Relaxed structures from a DFT study of one Y atom on free-standing monolayer 1H-MoS2 with a 21.8° tilt boundary of pentagons and heptagons, with S-S bonds

They can include metastable forms and reference structures, such as a clean host or a free molecule. Learned potentials proposed many of the starting structures, and made any amorphous part.

A slab (Mo40S80Y, net moment 1 μB), relaxed in r2SCAN+rVV10:
121
Lattice="16.932 0 0 0 20.971 0 0 0 17" pbc="T T F"
S 2.367 8.183 6.315
S 10.818 8.185 6.313
S 5.466 9.03 6.262
S 13.916 9.032 6.268
S 5.466 11.939 6.261
S 13.916 11.938 6.267
S 2.367 12.787 6.314
S 10.818 12.785 6.312
S 6.614 1.046 6.425
S 7.269 3.994 6.435
S 1.802 4.991 6.444
S 10.259 4.989 6.413
S 4.81 6.039 6.4
S 13.266 6.045 6.414
S 7.92 7.16 6.38
S 16.384 7.186 6.391
S 8.404 10.485 6.364
S 16.863 10.485 6.362
S 7.92 13.809 6.379
S 16.384 13.784 6.389
S 4.809 14.931 6.399
S 13.265 14.926 6.412
S 1.802 15.98 6.442
S 10.259 15.983 6.412
S 7.268 16.975 6.433
S 6.613 19.923 6.425
S 3.688 0 6.54
S 4.172 3.036 6.464
S 12.682 3.023 6.503
S 15.737 4.028 6.524
S 15.737 16.943 6.522
S 4.172 17.934 6.463
S 12.681 17.948 6.501
S 12.242 0.001 6.591
S 9.71 1.745 6.552
S 9.708 19.229 6.552
S 15.133 1.062 6.658
S 1.183 1.767 6.699
S 1.183 19.204 6.698
S 15.133 19.909 6.657
Mo 2.987 6.431 7.948
Mo 11.426 6.428 7.939
Mo 6.09 7.401 7.906
Mo 14.544 7.417 7.918
Mo 0.609 8.696 7.89
Mo 9.064 8.677 7.889
Mo 3.757 9.329 7.868
Mo 12.205 9.33 7.873
Mo 6.494 10.485 7.87
Mo 14.95 10.485 7.873
Mo 3.757 11.641 7.868
Mo 12.205 11.641 7.872
Mo 0.609 12.275 7.889
Mo 9.064 12.293 7.888
Mo 6.089 13.57 7.904
Mo 14.544 13.554 7.917
Mo 2.987 14.54 7.946
Mo 11.425 14.543 7.938
Mo 7.902 2.306 8.036
Mo 10.861 3.309 8.032
Mo 5.441 4.378 7.996
Mo 13.884 4.425 8.044
Mo 8.479 5.423 7.955
Mo 0.035 5.489 7.987
Mo 0.034 15.482 7.985
Mo 8.478 15.548 7.953
Mo 13.884 16.546 8.042
Mo 5.44 16.592 7.994
Mo 10.86 17.663 8.03
Mo 7.9 18.663 8.035
Mo 10.453 0.002 8.111
Mo 4.81 1.421 8.086
Mo 2.431 3.339 8.081
Mo 2.43 17.631 8.079
Mo 4.809 19.549 8.085
Mo 2.013 0 8.189
Mo 13.261 1.445 8.189
Mo 16.333 2.444 8.215
Mo 16.333 18.527 8.213
Mo 13.26 19.526 8.188
S 7.913 7.222 9.447
S 8.387 10.486 9.394
S 16.852 10.486 9.397
S 7.912 13.748 9.446
S 10.237 5.084 9.532
S 4.824 6.124 9.493
S 13.241 6.166 9.512
S 16.382 7.284 9.463
S 2.37 8.267 9.479
S 10.813 8.255 9.48
S 5.454 9.065 9.493
S 13.901 9.077 9.5
S 5.454 11.906 9.492
S 13.901 11.895 9.5
S 2.369 12.703 9.478
S 10.813 12.716 9.478
S 16.381 13.687 9.461
S 4.823 14.846 9.491
S 13.24 14.805 9.51
S 10.237 15.887 9.53
S 9.685 1.82 9.571
S 4.243 3.125 9.644
S 7.28 4.069 9.551
S 15.735 4.266 9.625
S 1.813 5.129 9.565
S 1.812 15.841 9.563
S 15.734 16.705 9.623
S 7.279 16.901 9.55
S 4.242 17.845 9.642
S 9.683 19.152 9.569
S 3.793 -0.001 9.714
S 12.17 0 9.738
S 6.668 1.056 9.682
S 1.313 1.902 9.694
S 12.594 3.179 9.664
S 12.593 17.791 9.663
S 1.312 19.068 9.692
S 6.666 19.912 9.682
S 14.968 1.481 9.938
S 14.968 19.489 9.937
Y 16.803 -0.001 10.739

A slab (Mo40S80Y, net moment 1 μB), relaxed in r2SCAN+rVV10:
121
Lattice="16.932 0 0 0 20.971 0 0 0 17" pbc="T T F"
S 5.475 9.028 6.246
S 5.475 11.943 6.246
S 2.376 8.173 6.301
S 10.83 8.171 6.304
S 13.928 9.027 6.251
S 16.877 10.485 6.347
S 13.928 11.944 6.251
S 2.375 12.798 6.301
S 10.829 12.8 6.305
S 6.592 1.047 6.45
S 7.264 3.989 6.444
S 1.808 4.976 6.433
S 10.254 4.976 6.41
S 4.817 6.031 6.396
S 13.274 6.03 6.403
S 7.927 7.153 6.37
S 16.394 7.165 6.374
S 8.416 10.485 6.353
S 7.927 13.818 6.371
S 16.394 13.806 6.375
S 4.817 14.939 6.397
S 13.274 14.941 6.404
S 1.808 15.994 6.434
S 10.254 15.995 6.411
S 7.264 16.981 6.444
S 6.591 19.923 6.45
S 4.17 3.028 6.479
S 12.663 3.023 6.486
S 15.74 3.979 6.522
S 15.74 16.991 6.522
S 4.169 17.942 6.479
S 12.663 17.947 6.486
S 3.667 0 6.584
S 12.197 0 6.572
S 15.091 1.042 6.574
S 9.682 1.744 6.556
S 9.681 19.227 6.557
S 15.091 19.927 6.573
S 1.187 1.751 6.709
S 1.186 19.22 6.71
Mo 3.768 9.324 7.849
Mo 3.768 11.646 7.849
Mo 2.99 6.42 7.937
Mo 11.434 6.409 7.93
Mo 6.096 7.398 7.896
Mo 14.556 7.403 7.901
Mo 0.614 8.684 7.872
Mo 9.071 8.672 7.876
Mo 12.22 9.323 7.855
Mo 6.503 10.485 7.854
Mo 14.962 10.485 7.854
Mo 12.221 11.648 7.855
Mo 0.614 12.286 7.872
Mo 9.071 12.299 7.877
Mo 6.096 13.573 7.897
Mo 14.556 13.568 7.902
Mo 2.99 14.55 7.938
Mo 11.434 14.562 7.93
Mo 10.852 3.298 8.031
Mo 5.439 4.378 8.003
Mo 13.886 4.403 8.031
Mo 8.482 5.421 7.955
Mo 0.04 5.461 7.974
Mo 0.04 15.509 7.974
Mo 8.482 15.55 7.956
Mo 5.438 16.593 8.003
Mo 13.886 16.567 8.032
Mo 10.852 17.673 8.032
Mo 10.427 0.001 8.11
Mo 4.795 1.422 8.115
Mo 7.887 2.306 8.052
Mo 2.426 3.34 8.089
Mo 2.426 17.631 8.089
Mo 7.886 18.664 8.053
Mo 4.795 19.548 8.115
Mo 1.975 0 8.228
Mo 13.246 1.434 8.155
Mo 16.336 2.385 8.216
Mo 16.336 18.585 8.216
Mo 13.246 19.537 8.155
S 7.919 7.227 9.442
S 16.389 7.267 9.447
S 8.397 10.485 9.378
S 16.863 10.485 9.375
S 7.919 13.743 9.442
S 16.389 13.704 9.447
S 10.242 5.079 9.53
S 4.825 6.133 9.487
S 13.253 6.153 9.495
S 10.828 8.248 9.46
S 2.377 8.267 9.46
S 5.457 9.069 9.477
S 13.913 9.074 9.48
S 5.458 11.901 9.477
S 13.914 11.897 9.48
S 2.376 12.704 9.46
S 10.828 12.723 9.461
S 4.825 14.837 9.488
S 13.253 14.817 9.496
S 10.242 15.892 9.531
S 9.675 1.818 9.579
S 7.277 4.078 9.56
S 15.735 4.23 9.606
S 1.809 5.135 9.56
S 1.809 15.835 9.561
S 15.734 16.74 9.606
S 7.277 16.893 9.561
S 9.674 19.153 9.579
S 3.775 0 9.743
S 12.155 0 9.72
S 6.656 1.058 9.707
S 1.295 1.945 9.718
S 4.237 3.138 9.659
S 12.602 3.159 9.654
S 4.236 17.833 9.66
S 12.602 17.812 9.655
S 1.295 19.027 9.718
S 6.655 19.911 9.707
S 14.983 1.395 9.869
S 14.983 19.576 9.868
Y 16.876 0 10.754

A slab (Mo40S80Y, net moment 1 μB), relaxed in r2SCAN+rVV10:
121
Lattice="16.932 0 0 0 20.971 0 0 0 17" pbc="T T F"
S 15.084 1.533 6.841
S 15.083 19.439 6.841
S 3.848 0 6.853
S 12.352 0.001 6.944
S 6.7 1.051 6.877
S 4.206 3.075 6.912
S 12.632 3.176 6.927
S 7.28 4.024 6.941
S 15.702 4.385 6.917
S 1.81 5.073 6.947
S 10.232 5.063 6.941
S 13.203 6.191 6.939
S 2.365 8.237 6.911
S 10.773 8.255 6.905
S 5.444 9.047 6.885
S 13.871 9.08 6.877
S 5.444 11.922 6.885
S 13.87 11.891 6.877
S 2.364 12.733 6.911
S 10.772 12.716 6.905
S 13.202 14.781 6.939
S 1.809 15.897 6.947
S 10.231 15.908 6.941
S 15.701 16.586 6.917
S 7.279 16.943 6.94
S 12.63 17.796 6.927
S 4.205 17.894 6.911
S 6.697 19.916 6.876
S 1.21 1.803 7.028
S 9.756 1.768 6.994
S 4.817 6.079 6.953
S 7.896 7.195 6.963
S 16.372 7.334 6.954
S 8.363 10.485 6.978
S 16.831 10.485 6.97
S 16.371 13.638 6.954
S 7.895 13.775 6.963
S 4.815 14.89 6.953
S 1.21 19.168 7.028
S 9.753 19.206 6.995
Mo 2.237 0 8.5
Mo 10.567 0.003 8.5
Y 16.365 0 8.5
Mo 4.855 1.422 8.501
Mo 13.336 1.549 8.5
Mo 7.949 2.308 8.5
Mo 16.288 2.743 8.5
Mo 2.432 3.33 8.501
Mo 10.862 3.341 8.5
Mo 5.445 4.373 8.5
Mo 13.852 4.552 8.5
Mo 8.463 5.431 8.5
Mo 0.034 5.626 8.501
Mo 2.99 6.449 8.5
Mo 11.384 6.483 8.5
Mo 6.079 7.406 8.5
Mo 14.519 7.479 8.501
Mo 0.607 8.745 8.501
Mo 9.033 8.687 8.5
Mo 3.736 9.337 8.5
Mo 12.163 9.344 8.501
Mo 6.475 10.485 8.5
Mo 14.924 10.486 8.501
Mo 3.736 11.633 8.5
Mo 12.162 11.627 8.501
Mo 0.606 12.226 8.501
Mo 9.033 12.283 8.5
Mo 14.518 13.493 8.5
Mo 6.078 13.563 8.5
Mo 2.989 14.521 8.5
Mo 11.383 14.488 8.5
Mo 0.033 15.345 8.5
Mo 8.463 15.539 8.5
Mo 13.85 16.42 8.5
Mo 5.444 16.596 8.5
Mo 2.431 17.64 8.5
Mo 10.86 17.632 8.5
Mo 16.287 18.228 8.5
Mo 7.947 18.658 8.5
Mo 13.335 19.423 8.5
Mo 4.853 19.547 8.5
S 1.21 1.803 9.972
S 9.756 1.768 10.006
S 4.817 6.079 10.047
S 7.896 7.195 10.038
S 16.372 7.334 10.047
S 8.363 10.485 10.023
S 16.831 10.486 10.031
S 16.371 13.638 10.047
S 7.895 13.775 10.038
S 4.815 14.89 10.047
S 1.209 19.168 9.972
S 9.752 19.206 10.004
S 3.848 -0.001 10.147
S 12.352 0.001 10.055
S 6.701 1.05 10.124
S 4.206 3.076 10.089
S 12.632 3.176 10.073
S 7.281 4.024 10.059
S 15.702 4.385 10.084
S 1.81 5.073 10.054
S 10.232 5.063 10.06
S 13.203 6.191 10.061
S 2.365 8.237 10.09
S 10.773 8.254 10.096
S 5.444 9.047 10.115
S 13.871 9.08 10.124
S 5.444 11.922 10.116
S 13.87 11.891 10.124
S 2.364 12.733 10.09
S 10.772 12.717 10.095
S 13.202 14.781 10.061
S 1.809 15.897 10.053
S 10.231 15.909 10.059
S 15.701 16.587 10.083
S 7.279 16.944 10.06
S 12.63 17.796 10.073
S 4.205 17.894 10.089
S 6.697 19.915 10.124
S 15.084 1.532 10.159
S 15.083 19.439 10.158
